Relaxed structures from a DFT study of an N dangling bond (backed by three Ga) near the interface of Si3N4 on the polar faces of GaN

They can include metastable forms and reference structures, such as a clean host or a free molecule. Learned potentials proposed many of the starting structures, and made any amorphous part.

A reaction's end (Ga75H23N146Si50), relaxed in r2SCAN:
294
Lattice="11.4786 0 0 -0.4415 11.4701 0 -0.2932 -0.2245 23.9293" pbc="T T T"
H 7.256 10.289 0.025
N 10.163 1.232 0.445
N 0.037 6.63 0.543
N 9.188 4.404 0.687
N 1.688 0.433 0.842
N 6.996 1.964 0.798
N 3.842 2.713 0.841
N 0.767 3.567 0.837
N 6.138 4.977 0.77
N 2.168 8.858 0.842
N 10.543 9.636 0.786
N 4.305 11.089 0.781
N 3.062 5.773 0.883
N 8.31 7.355 0.931
N 5.279 8.077 0.916
N 7.423 10.402 1.014
Ga 8.741 2.498 1.253
Ga 10.14 7.84 1.349
Ga 9.236 10.973 1.319
Ga 6.533 0.271 1.447
Ga 0.406 1.68 1.359
Ga 5.695 3.169 1.412
Ga 10.954 4.875 1.42
Ga 4.761 6.26 1.426
Ga 1.786 7.029 1.372
Ga 0.844 10.185 1.392
Ga 3.376 0.9 1.456
Ga 2.586 4.08 1.472
Ga 7.851 5.56 1.463
Ga 3.922 9.336 1.496
Ga 7.009 8.615 1.571
N 0.358 1.742 3.337
N 8.799 2.504 3.271
N 10.97 4.832 3.34
N 10.11 7.847 3.312
N 9.224 10.938 3.299
N 6.536 0.196 3.401
N 3.477 0.947 3.406
N 5.657 3.259 3.372
N 2.573 4 3.413
N 7.879 5.549 3.383
N 4.819 6.315 3.393
N 1.695 7.089 3.356
N 3.913 9.364 3.415
N 0.817 10.124 3.365
N 7.008 8.613 3.473
Ga 1.684 0.452 3.99
Ga 10.095 1.237 3.993
Ga 7.015 1.995 3.961
Ga 3.904 2.733 4.032
Ga 0.805 3.509 4.001
Ga 9.214 4.267 3.984
Ga 6.106 5.028 4.025
Ga 3.027 5.805 3.987
Ga -0.049 6.602 4.019
Ga 8.357 7.334 4.021
Ga 2.124 8.863 4.024
Ga 10.533 9.647 3.978
Ga 7.46 10.429 4.01
Ga 5.233 8.083 4.061
Ga 4.347 11.157 4.057
N 7.01 1.987 5.932
N 9.217 4.274 5.935
N 10.53 9.647 5.938
N 1.689 0.458 5.962
N 10.095 1.224 5.957
N 3.904 2.742 5.981
N 0.811 3.51 5.956
N 6.118 5.032 5.965
N 3.023 5.805 5.95
N -0.064 6.582 5.965
N 8.347 7.344 5.961
N 5.229 8.095 5.995
N 2.132 8.876 5.972
N 7.457 10.415 5.961
N 4.345 11.16 6.001
Ga 6.562 0.209 6.601
Ga 3.448 0.965 6.624
Ga 0.381 1.732 6.626
Ga 8.765 2.492 6.587
Ga 5.676 3.243 6.595
Ga 2.578 4.023 6.602
Ga 10.982 4.788 6.593
Ga 7.887 5.552 6.566
Ga 4.786 6.299 6.602
Ga 1.714 7.086 6.596
Ga 10.106 7.878 6.604
Ga 7.006 8.625 6.578
Ga 3.896 9.371 6.614
Ga 0.811 10.152 6.622
Ga 9.218 10.912 6.612
N 8.76 2.497 8.54
N 5.668 3.237 8.545
N 10.994 4.79 8.545
N 7.882 5.565 8.503
N 4.79 6.288 8.548
N 1.719 7.089 8.537
N 6.998 8.628 8.521
N 6.549 0.195 8.562
N 3.447 0.967 8.579
N 0.39 1.728 8.599
N 2.578 4.019 8.56
N 10.111 7.905 8.553
N 3.893 9.357 8.553
N 0.818 10.15 8.594
N 9.216 10.91 8.572
Ga 9.206 4.301 9.13
Ga -0.052 6.601 9.14
Ga 8.336 7.355 9.122
Ga 5.235 8.083 9.141
Ga 10.088 1.228 9.198
Ga 6.995 1.979 9.19
Ga 3.899 2.751 9.218
Ga 0.834 3.514 9.244
Ga 6.13 5.017 9.158
Ga 3.014 5.801 9.2
Ga 2.135 8.86 9.224
Ga 7.445 10.398 9.189
Ga 4.319 11.142 9.177
Ga 1.708 0.443 9.286
Ga 10.547 9.681 9.286
N 8.346 7.377 11.036
N 10.065 1.243 11.137
N 9.199 4.34 11.053
N 6.142 4.985 11.109
N 3.006 5.802 11.145
N -0.059 6.635 11.059
N 5.246 8.047 11.077
N 4.278 11.094 11.113
N 6.994 1.961 11.158
N 3.897 2.758 11.173
N 0.828 3.527 11.241
N 2.146 8.833 11.181
N 7.431 10.394 11.156
N 1.719 0.429 11.269
N 10.556 9.743 11.318
Ga 6.477 0.155 11.715
Ga 8.775 2.564 11.699
Ga 10.961 4.868 11.654
Ga 7.872 5.623 11.716
Ga 4.798 6.252 11.705
Ga 10.092 7.898 11.732
Ga 6.999 8.587 11.703
Ga 5.669 3.218 11.776
Ga 1.676 7.051 11.817
Ga 3.933 9.283 11.751
Ga 3.492 0.965 11.865
Ga 0.352 1.712 11.856
Ga 2.604 4.053 11.925
Ga 9.128 11 11.869
Ga 0.93 10.104 12.011
H 3.773 1.121 13.447
H 0.208 1.518 13.393
N 6.101 -0.013 13.545
N 8.945 2.949 13.55
N 10.792 5.199 13.586
N 8.081 5.774 13.632
N 5.012 6.099 13.601
N 9.996 7.819 13.629
N 6.983 8.28 13.592
N 1.401 7.124 13.74
N 4.058 8.678 13.743
N 2.95 4.272 13.799
N 9.025 -0.011 13.932
N 5.578 3.131 13.864
H -0.015 4.534 14.005
N 1.567 9.812 13.959
H 6.55 3.379 14.088
Si 9.149 4.571 14.081
Si 8.4 7.418 14.148
H 4.263 9.615 14.124
Si 5.495 7.607 14.194
Si -0.219 6.835 14.264
H 0.444 2.655 14.45
Si 4.556 4.645 14.354
Si 2.383 8.332 14.481
H 9.323 10.962 14.482
Si 5.592 1.32 14.57
Si 6.958 11.167 14.616
Si 8.832 1.709 14.709
N 0.549 3.394 15.151
N 7.252 1.367 15.275
Si 2.173 3.899 15.266
Si 0.892 10.593 15.252
N 1.518 0.8 15.505
N 9.2 4.323 15.748
N 10.667 10.638 15.677
N 3.365 2.73 15.846
N 4.653 0.449 15.901
N 10.093 1.83 15.909
N 5.693 7.642 15.905
N 8.468 7.855 15.855
N 6.588 10.167 15.925
N -0.39 6.783 16.013
N 4.708 4.825 16.085
Si 10.61 3.454 16.172
N 2.803 8.036 16.169
Si -0.106 0.799 16.281
Si 3.018 1.169 16.279
H 9.042 5.113 16.361
N 1.951 5.248 16.397
Si 7.037 8.581 16.441
Si 9.803 7.579 16.897
Si 4.374 7.92 16.9
N 1.287 10.022 16.894
Si 5.27 10.857 16.916
Si 4.537 3.333 16.978
H 6.421 2.051 17.058
Si 3.446 5.385 17.201
Si 0.497 5.746 17.15
Si -0.366 10.191 17.298
N 4.247 9.57 17.529
N 11.071 4.202 17.612
Si 2.51 9.161 17.6
N 5.696 2.352 17.716
H 6.805 6.038 17.838
N 2.594 1.343 17.928
N 10.299 8.91 17.939
N -0.146 0.31 18.003
N 9.391 6.428 18.087
N 4.063 6.69 18.098
N 6.856 0.113 18.17
N 3.497 3.992 18.196
N 7.087 8.76 18.153
H 2.047 0.603 18.341
H 8.744 2.129 18.647
N 0.596 6.744 18.583
Si 7.921 5.983 18.795
Si 2.669 2.724 18.936
Si 7.373 10.354 18.879
Si 5.917 1.268 19.147
N 9.641 2.198 19.121
Si 10.059 3.879 19.05
N 8.352 4.417 19.334
N 2.105 8.842 19.333
Si 10.363 0.678 19.42
Si 10.56 6.505 19.372
N 8.978 10.666 19.505
Si 10.107 9.29 19.643
Si 6.502 8.118 19.718
Si 4.275 6.269 19.821
N 4.978 -0.066 19.949
Si 1.598 7.26 19.932
N 1.291 3.02 19.961
N 3.803 2.299 20.131
N 10.924 4.971 20.075
N 5.426 4.897 20.168
N 7.495 6.852 20.249
N 2.555 5.847 20.251
N 9.891 7.765 20.315
N 4.892 7.92 20.265
N 6.641 9.749 20.317
N 6.396 2.467 20.366
Si 7.117 4.027 20.438
N 2.141 0.315 20.508
Si 1.121 4.647 20.607
N -0.03 9.883 20.595
Si 1.716 10.059 20.58
Si 3.775 0.735 20.798
Si 4.893 3.364 20.757
Si 4.783 9.737 20.798
N 10.989 0.93 21.137
Si 1.13 1.594 21.054
H -0.39 10.695 21.113
N 0.692 7.36 21.549
Si 8.691 7.366 21.472
H 0.152 8.224 21.507
N 3.139 9.882 21.669
Si 7.26 10.09 21.918
N 8.365 0.281 22.15
N 7.372 4.282 22.175
N 0.778 4.828 22.32
N 8.203 8.741 22.323
N 4.521 3.638 22.418
N 9.546 6.022 22.365
N 5.53 10.142 22.403
H 7.566 0.819 22.508
N 4.081 0.937 22.475
Si 9.806 1.255 22.501
N 1.679 2.299 22.537
N 10.128 3.03 22.523
H 3.435 7.492 22.48
H 5.545 6.114 22.566
Si -0.163 6.235 22.646
Si 8.975 4.389 22.839
H 3.261 6.851 22.817
Si 5.801 4.714 22.948
Si 3.432 2.404 23.048
Si 0.386 3.351 23.044
Si 4.053 10.825 22.96
H 10.181 9.397 23.694
H 7.959 7.286 23.85
H 5.022 7.9 23.826
H 1.931 8.631 23.75

A reaction's end (Ga75H23N146Si50), relaxed in r2SCAN:
294
Lattice="11.4786 0 0 -0.4415 11.4701 0 -0.2932 -0.2245 23.9293" pbc="T T T"
H 7.233 10.289 0.008
N 10.156 1.233 0.434
N 0.033 6.626 0.552
N 9.178 4.408 0.689
N 1.682 0.426 0.843
N 6.986 1.962 0.802
N 3.83 2.7 0.846
N 0.756 3.563 0.837
N 6.123 4.969 0.781
N 2.16 8.852 0.84
N 10.532 9.629 0.785
N 4.303 11.079 0.782
N 3.051 5.766 0.872
N 8.304 7.346 0.941
N 5.239 8.073 0.941
N 7.413 10.392 0.998
Ga 8.734 2.495 1.247
Ga 9.226 10.967 1.308
Ga 6.528 0.264 1.444
Ga 0.398 1.674 1.356
Ga 5.682 3.156 1.425
Ga 10.947 4.872 1.423
Ga 4.742 6.25 1.433
Ga 1.782 7.023 1.375
Ga 10.137 7.836 1.358
Ga 0.832 10.177 1.385
Ga 3.369 0.888 1.461
Ga 2.577 4.076 1.47
Ga 7.838 5.549 1.474
Ga 3.901 9.339 1.514
Ga 6.99 8.607 1.563
N 0.351 1.737 3.335
N 8.792 2.501 3.268
N 10.963 4.829 3.343
N 10.102 7.842 3.318
N 9.214 10.935 3.292
N 6.529 0.19 3.4
N 3.469 0.941 3.409
N 5.648 3.253 3.379
N 2.565 3.996 3.412
N 7.869 5.543 3.391
N 4.809 6.308 3.4
N 1.689 7.085 3.359
N 3.901 9.363 3.429
N 0.808 10.118 3.362
N 6.999 8.607 3.466
Ga 1.675 0.445 3.989
Ga 10.087 1.232 3.989
Ga 7.01 1.989 3.962
Ga 3.893 2.727 4.035
Ga 0.797 3.503 4
Ga 9.207 4.262 3.987
Ga 6.096 5.022 4.031
Ga 3.018 5.8 3.992
Ga -0.056 6.597 4.022
Ga 8.348 7.33 4.023
Ga 2.113 8.859 4.03
Ga 10.524 9.645 3.976
Ga 7.453 10.423 4.007
Ga 5.224 8.078 4.063
Ga 4.341 11.155 4.063
N 7.004 1.983 5.933
N 9.212 4.27 5.937
N 10.524 9.645 5.937
N 1.683 0.454 5.962
N 10.089 1.22 5.955
N 3.897 2.739 5.983
N 0.805 3.506 5.956
N 6.111 5.027 5.97
N 3.017 5.801 5.955
N -0.07 6.579 5.967
N 8.34 7.34 5.962
N 5.223 8.092 5.996
N 2.124 8.872 5.977
N 7.45 10.411 5.959
N 4.34 11.157 6.005
Ga 6.557 0.205 6.603
Ga 3.441 0.961 6.626
Ga 0.375 1.728 6.626
Ga 8.76 2.488 6.588
Ga 5.67 3.238 6.596
Ga 2.572 4.019 6.605
Ga 10.976 4.785 6.594
Ga 7.881 5.549 6.568
Ga 4.78 6.296 6.604
Ga 1.708 7.082 6.599
Ga 10.1 7.875 6.604
Ga 7.001 8.622 6.58
Ga 3.89 9.368 6.615
Ga 0.803 10.149 6.624
Ga 9.212 10.908 6.611
N 8.757 2.495 8.54
N 5.665 3.234 8.547
N 10.99 4.788 8.546
N 7.878 5.563 8.504
N 1.715 7.086 8.539
N 6.995 8.625 8.522
N 6.546 0.192 8.563
N 3.442 0.964 8.58
N 0.386 1.725 8.599
N 2.574 4.016 8.562
N 4.786 6.286 8.55
N 10.107 7.903 8.553
N 3.889 9.355 8.554
N 0.814 10.147 8.595
N 9.212 10.907 8.571
Ga 9.203 4.299 9.131
Ga -0.056 6.599 9.141
Ga 8.333 7.352 9.123
Ga 5.232 8.081 9.142
Ga 10.084 1.226 9.198
Ga 6.992 1.977 9.191
Ga 3.895 2.748 9.219
Ga 0.831 3.512 9.245
Ga 6.127 5.015 9.159
Ga 3.011 5.798 9.201
Ga 2.132 8.857 9.225
Ga 7.442 10.395 9.19
Ga 4.316 11.139 9.178
Ga 1.704 0.441 9.287
Ga 10.543 9.678 9.286
N 8.344 7.376 11.037
N 10.062 1.242 11.137
N 9.197 4.34 11.054
N 6.141 4.984 11.11
N 3.005 5.801 11.146
N -0.06 6.633 11.06
N 5.245 8.046 11.078
N 4.276 11.093 11.114
N 6.993 1.96 11.158
N 3.895 2.755 11.173
N 0.827 3.526 11.242
N 2.145 8.831 11.181
N 7.429 10.393 11.157
N 1.716 0.427 11.27
N 10.553 9.742 11.318
Ga 6.475 0.154 11.715
Ga 8.773 2.564 11.699
Ga 10.96 4.866 11.655
Ga 7.87 5.622 11.717
Ga 4.796 6.251 11.705
Ga 10.092 7.896 11.732
Ga 6.998 8.586 11.704
Ga 5.667 3.216 11.776
Ga 1.675 7.049 11.817
Ga 3.932 9.281 11.752
Ga 3.489 0.963 11.866
Ga 0.349 1.711 11.856
Ga 2.603 4.051 11.924
Ga 9.126 10.999 11.87
Ga 0.928 10.102 12.011
H 3.767 1.119 13.446
H 0.203 1.521 13.393
N 6.103 -0.01 13.546
N 8.946 2.95 13.551
N 10.794 5.198 13.587
N 8.082 5.775 13.633
N 5.014 6.1 13.6
N 9.999 7.818 13.629
N 6.985 8.28 13.593
N 1.404 7.122 13.74
N 4.061 8.678 13.743
N 2.953 4.271 13.796
N 9.027 -0.01 13.931
N 5.581 3.131 13.863
H -0.014 4.534 14.005
N 1.569 9.81 13.957
H 6.553 3.38 14.085
Si 9.15 4.571 14.083
Si 8.403 7.418 14.149
H 4.265 9.615 14.125
Si 5.498 7.607 14.194
Si -0.216 6.835 14.265
Si 4.559 4.645 14.353
H 0.445 2.658 14.451
Si 2.386 8.332 14.481
H 9.326 10.963 14.481
Si 5.597 1.323 14.572
Si 6.961 11.169 14.615
Si 8.836 1.711 14.709
N 0.552 3.395 15.153
Si 0.898 10.595 15.248
N 7.256 1.369 15.275
Si 2.177 3.899 15.264
N 1.524 0.803 15.496
N 10.673 10.643 15.673
N 3.371 2.733 15.845
N 9.204 4.326 15.751
N 4.657 0.452 15.901
N 10.097 1.833 15.906
N 5.697 7.643 15.906
N 8.473 7.855 15.855
N 6.591 10.169 15.924
N -0.383 6.786 16.014
N 4.713 4.827 16.084
Si 10.613 3.457 16.175
N 2.806 8.037 16.169
Si -0.099 0.804 16.274
Si 3.022 1.171 16.274
H 9.044 5.116 16.363
N 1.958 5.249 16.391
Si 7.042 8.584 16.438
Si 9.81 7.583 16.897
Si 4.378 7.922 16.9
N 1.293 10.027 16.892
Si 5.273 10.86 16.916
Si 4.542 3.336 16.977
H 6.429 2.059 17.062
Si 0.509 5.747 17.148
Si 3.451 5.387 17.198
Si -0.36 10.199 17.295
N 4.251 9.572 17.527
N 11.077 4.206 17.614
Si 2.513 9.164 17.6
N 5.702 2.36 17.717
N 2.59 1.345 17.921
H 6.81 6.063 17.88
N 10.309 8.916 17.936
N -0.138 0.319 17.998
N 9.403 6.43 18.087
N 4.066 6.69 18.098
N 7.096 8.768 18.148
N 6.855 0.12 18.167
N 3.499 3.995 18.194
H 2.044 0.604 18.334
N 0.622 6.74 18.583
H 8.735 2.143 18.66
Si 7.94 6.005 18.822
Si 2.678 2.721 18.93
Si 7.38 10.363 18.868
Si 5.913 1.276 19.149
N 9.643 2.208 19.114
Si 10.064 3.887 19.055
N 2.111 8.845 19.335
Si 10.366 0.688 19.411
N 8.361 4.437 19.36
Si 10.585 6.502 19.362
N 8.986 10.675 19.49
Si 10.122 9.299 19.643
Si 6.514 8.133 19.713
Si 4.284 6.274 19.821
N 4.985 -0.073 19.949
Si 1.614 7.264 19.944
N 1.315 3.023 19.971
N 3.833 2.279 20.099
N 10.94 4.973 20.078
N 5.427 4.892 20.169
N 2.575 5.857 20.276
N 7.523 6.891 20.27
N 9.939 7.764 20.302
N 4.905 7.925 20.255
N 6.652 9.762 20.311
N 6.412 2.472 20.372
Si 7.109 4.046 20.446
N 2.147 0.313 20.508
Si 1.137 4.65 20.616
N -0.019 9.891 20.599
Si 1.727 10.057 20.585
Si 3.781 0.727 20.795
Si 4.898 3.351 20.753
Si 4.8 9.741 20.799
N 10.989 0.945 21.129
Si 1.133 1.591 21.053
H -0.381 10.697 21.124
Si 8.743 7.423 21.467
H 0.178 8.233 21.53
N 0.72 7.369 21.573
N 3.155 9.861 21.674
Si 7.305 10.157 21.889
N 8.355 0.35 22.109
N 7.343 4.325 22.19
N 0.781 4.829 22.326
N 8.356 8.875 22.261
H 7.543 0.899 22.413
N 4.51 3.57 22.415
N 9.549 6.05 22.372
N 5.559 10.171 22.394
N 4.063 0.912 22.476
Si 9.804 1.283 22.489
N 1.666 2.289 22.543
N 10.115 3.053 22.519
H 6.07 7.284 22.537
H 5.249 5.973 22.56
Si -0.152 6.24 22.656
H 6.513 7.853 22.711
Si 8.959 4.417 22.843
Si 0.379 3.354 23.044
Si 5.746 4.663 22.966
Si 4.063 10.811 22.96
Si 3.413 2.371 23.055
H 1.931 8.625 23.747
H 10.147 9.383 23.692
H 7.977 7.215 23.857
H 4.975 7.903 23.853

A reaction's end (Ga75H23N146Si50), relaxed in HSE06:
294
Lattice="11.4786 0 0 -0.4415 11.4701 0 -0.2932 -0.2245 23.9293" pbc="T T T"
H 7.259 10.287 0.025
N 10.165 1.232 0.445
N 0.034 6.63 0.537
N 9.188 4.404 0.684
N 6.998 1.963 0.817
N 3.843 2.713 0.837
N 0.768 3.567 0.833
N 6.138 4.977 0.767
N 10.543 9.636 0.794
N 4.307 11.085 0.775
N 1.689 0.432 0.862
N 3.061 5.774 0.9
N 8.312 7.357 0.933
N 5.279 8.077 0.923
N 2.168 8.859 0.851
N 7.424 10.4 1.013
Ga 8.743 2.499 1.254
Ga 9.236 10.973 1.322
Ga 6.534 0.267 1.449
Ga 0.407 1.682 1.361
Ga 5.695 3.171 1.412
Ga 10.956 4.875 1.414
Ga 4.762 6.259 1.431
Ga 1.782 7.029 1.375
Ga 10.14 7.84 1.354
Ga 0.843 10.184 1.402
Ga 3.38 0.9 1.454
Ga 2.586 4.078 1.472
Ga 7.852 5.561 1.46
Ga 3.923 9.336 1.5
Ga 7.01 8.614 1.575
N 0.357 1.742 3.339
N 8.801 2.505 3.272
N 10.971 4.832 3.337
N 10.11 7.846 3.317
N 9.223 10.938 3.302
N 6.536 0.193 3.403
N 3.48 0.946 3.406
N 5.657 3.26 3.373
N 2.572 3.998 3.413
N 7.879 5.549 3.381
N 4.82 6.314 3.397
N 1.693 7.089 3.359
N 3.913 9.363 3.42
N 0.817 10.123 3.373
N 7.009 8.612 3.476
Ga 1.685 0.452 3.988
Ga 10.095 1.237 3.995
Ga 7.016 1.994 3.958
Ga 3.905 2.732 4.032
Ga 0.804 3.509 4
Ga 9.215 4.267 3.983
Ga 6.108 5.027 4.026
Ga 3.027 5.804 3.984
Ga -0.05 6.599 4.021
Ga 8.357 7.332 4.023
Ga 2.125 8.861 4.027
Ga 10.532 9.646 3.982
Ga 7.46 10.428 4.014
Ga 5.233 8.082 4.064
Ga 4.348 11.156 4.06
N 7.01 1.985 5.931
N 9.217 4.273 5.935
N 10.529 9.646 5.941
N 1.69 0.457 5.962
N 10.095 1.222 5.958
N 3.904 2.741 5.981
N 0.81 3.51 5.956
N 6.118 5.03 5.966
N 3.024 5.803 5.95
N -0.065 6.581 5.967
N 8.346 7.342 5.964
N 5.229 8.094 5.997
N 2.132 8.873 5.975
N 7.457 10.413 5.965
N 4.345 11.158 6.003
Ga 6.562 0.208 6.602
Ga 3.448 0.963 6.624
Ga 0.382 1.73 6.624
Ga 8.765 2.491 6.586
Ga 5.676 3.241 6.594
Ga 2.579 4.022 6.601
Ga 10.981 4.787 6.594
Ga 7.887 5.55 6.568
Ga 4.786 6.297 6.602
Ga 1.714 7.083 6.596
Ga 10.105 7.876 6.606
Ga 7.007 8.623 6.581
Ga 3.897 9.369 6.615
Ga 0.811 10.15 6.621
Ga 9.218 10.91 6.614
N 8.76 2.495 8.54
N 5.668 3.235 8.545
N 10.993 4.789 8.545
N 7.881 5.563 8.505
N 4.789 6.286 8.549
N 1.718 7.086 8.538
N 6.998 8.625 8.524
N 6.55 0.193 8.563
N 3.448 0.964 8.579
N 0.39 1.726 8.597
N 2.579 4.017 8.559
N 10.11 7.902 8.555
N 3.893 9.354 8.555
N 0.817 10.146 8.592
N 9.216 10.907 8.574
Ga 9.206 4.298 9.13
Ga -0.053 6.599 9.141
Ga 8.335 7.352 9.123
Ga 5.235 8.079 9.142
Ga 10.088 1.227 9.195
Ga 6.994 1.977 9.19
Ga 3.898 2.748 9.216
Ga 0.835 3.513 9.241
Ga 6.129 5.015 9.159
Ga 3.014 5.798 9.201
Ga 2.134 8.857 9.222
Ga 7.444 10.396 9.191
Ga 4.321 11.139 9.178
Ga 1.708 0.44 9.282
Ga 10.547 9.677 9.286
N 8.344 7.374 11.038
N 10.064 1.241 11.135
N 9.2 4.337 11.054
N 6.142 4.98 11.11
N 3.005 5.801 11.147
N -0.06 6.632 11.061
N 5.246 8.042 11.079
N 4.281 11.088 11.114
N 6.993 1.959 11.157
N 3.897 2.755 11.171
N 0.829 3.527 11.237
N 2.145 8.83 11.18
N 7.429 10.392 11.161
N 1.718 0.424 11.261
N 10.554 9.739 11.319
Ga 6.477 0.155 11.718
Ga 8.774 2.561 11.699
Ga 10.961 4.864 11.653
Ga 7.872 5.619 11.716
Ga 4.798 6.246 11.707
Ga 10.09 7.893 11.733
Ga 6.998 8.582 11.706
Ga 3.931 9.276 11.748
Ga 0.354 1.71 11.846
Ga 5.667 3.214 11.775
Ga 1.674 7.05 11.818
Ga 3.491 0.959 11.86
Ga 2.605 4.05 11.923
Ga 9.128 10.999 11.864
Ga 0.929 10.102 12.007
H 3.743 1.111 13.445
H 0.216 1.516 13.39
N 6.107 0.009 13.552
N 8.946 2.947 13.55
N 10.796 5.193 13.587
N 8.084 5.767 13.631
N 5.015 6.088 13.603
N 9.991 7.81 13.629
N 6.979 8.269 13.595
N 1.394 7.128 13.74
N 4.055 8.669 13.742
N 2.947 4.273 13.801
N 9.025 -0.003 13.94
N 5.574 3.124 13.873
H -0.017 4.531 14.01
N 1.564 9.811 13.959
H 6.543 3.378 14.093
Si 9.155 4.567 14.078
Si 8.397 7.407 14.15
H 4.262 9.602 14.126
Si 5.492 7.597 14.193
Si -0.224 6.83 14.263
Si 4.549 4.638 14.36
H 0.454 2.651 14.464
Si 2.379 8.333 14.48
H 9.321 10.973 14.489
Si 5.607 1.333 14.585
Si 6.96 11.179 14.623
Si 8.84 1.714 14.714
N 0.555 3.395 15.158
N 7.261 1.372 15.288
Si 2.176 3.907 15.272
Si 0.897 10.594 15.254
N 1.525 0.8 15.511
N 9.206 4.319 15.744
N 10.675 10.645 15.676
N 3.367 2.738 15.847
N 4.659 0.463 15.903
N 10.104 1.833 15.908
N 5.691 7.643 15.904
N 8.464 7.85 15.855
N 6.587 10.17 15.925
N -0.397 6.779 16.011
N 4.698 4.827 16.09
Si 10.615 3.456 16.171
N 2.803 8.038 16.169
Si -0.096 0.801 16.281
Si 3.024 1.176 16.28
H 9.044 5.104 16.358
N 1.945 5.25 16.404
Si 7.034 8.583 16.435
Si 9.801 7.577 16.896
Si 4.375 7.925 16.898
N 1.286 10.022 16.893
Si 5.271 10.863 16.916
Si 4.53 3.336 16.983
H 6.41 2.045 17.061
Si 3.44 5.389 17.204
Si 0.486 5.746 17.151
Si -0.365 10.194 17.296
N 4.244 9.574 17.519
N 11.066 4.21 17.612
Si 2.51 9.16 17.594
N 5.685 2.35 17.716
H 6.805 6.047 17.844
N 2.593 1.353 17.926
N 10.298 8.911 17.932
N -0.143 0.31 18.002
N 9.395 6.427 18.089
N 4.061 6.695 18.097
N 7.083 8.766 18.149
N 6.844 0.117 18.17
N 3.498 3.998 18.203
H 2.049 0.611 18.338
N 0.593 6.748 18.579
H 8.741 2.14 18.677
Si 7.926 5.988 18.798
Si 2.675 2.725 18.941
Si 7.368 10.359 18.873
Si 10.061 3.888 19.049
Si 5.903 1.275 19.148
N 9.652 2.206 19.118
N 8.355 4.423 19.338
N 2.108 8.842 19.327
Si 10.367 0.682 19.418
Si 10.562 6.511 19.374
N 8.977 10.672 19.494
Si 10.105 9.295 19.631
Si 6.502 8.123 19.713
Si 4.274 6.274 19.816
N 4.98 -0.066 19.948
Si 1.596 7.26 19.924
N 1.299 3.027 19.964
N 3.813 2.291 20.126
N 10.929 4.976 20.074
N 5.426 4.901 20.176
N 2.555 5.852 20.247
N 7.494 6.856 20.248
N 9.887 7.774 20.312
N 4.894 7.926 20.258
N 6.641 9.752 20.312
N 6.396 2.477 20.36
Si 7.112 4.04 20.437
N 2.14 0.318 20.501
Si 1.124 4.656 20.605
N -0.027 9.887 20.578
Si 1.718 10.062 20.566
Si 3.774 0.726 20.8
Si 4.896 3.362 20.757
Si 4.787 9.744 20.791
N 10.993 0.932 21.137
Si 1.133 1.6 21.051
H -0.384 10.698 21.096
N 0.682 7.356 21.531
Si 8.688 7.37 21.467
H 0.138 8.215 21.48
N 3.144 9.895 21.655
Si 7.263 10.09 21.912
N 8.374 0.275 22.152
N 7.372 4.285 22.174
N 0.777 4.829 22.317
N 8.197 8.738 22.321
N 4.523 3.632 22.417
N 9.544 6.023 22.359
N 5.532 10.146 22.394
H 7.572 0.818 22.489
N 4.077 0.935 22.475
Si 9.812 1.253 22.505
N 1.68 2.301 22.535
N 10.129 3.029 22.525
H 3.427 7.497 22.473
H 5.533 6.109 22.564
Si -0.17 6.232 22.637
Si 8.975 4.39 22.837
H 3.256 6.855 22.813
Si 5.8 4.711 22.944
Si 3.431 2.403 23.045
Si 0.385 3.351 23.04
Si 4.057 10.826 22.953
H 10.184 9.397 23.705
H 5.019 7.897 23.835
H 1.93 8.634 23.761
H 7.965 7.293 23.854
